Relaxed point defects in OsMg2Si3 (P63/mmc)

Each is one defect in a periodic cell, named by the atoms that it adds and removes. Nearby atoms may have rearranged, and its site needn't be the most stable one. Unless it was free, the lattice is the bulk crystal's, which may come from another functional.

One interstitial H atom (HMg4Os2Si6), relaxed in r2SCAN with the lattice free:
13
Lattice="2.5497 4.3558 0 2.5497 -4.3558 0 0 0 -8.073" pbc="T T T"
Mg 2.549 1.469 -7.637
Si 2.549 -2.834 -6.068
Si 1.224 -0.838 -6.068
Si 3.873 -0.838 -6.068
H 2.549 0.318 -6.068
Mg 2.549 1.469 -4.499
Os 2.549 -4.349 -4.061
Mg 2.549 -1.453 -3.516
Si 1.315 0.755 -2.031
Si 3.783 0.755 -2.031
Si 2.549 2.866 -2.031
Mg 2.549 -1.453 -0.547
Os 2.549 -4.349 -0.001
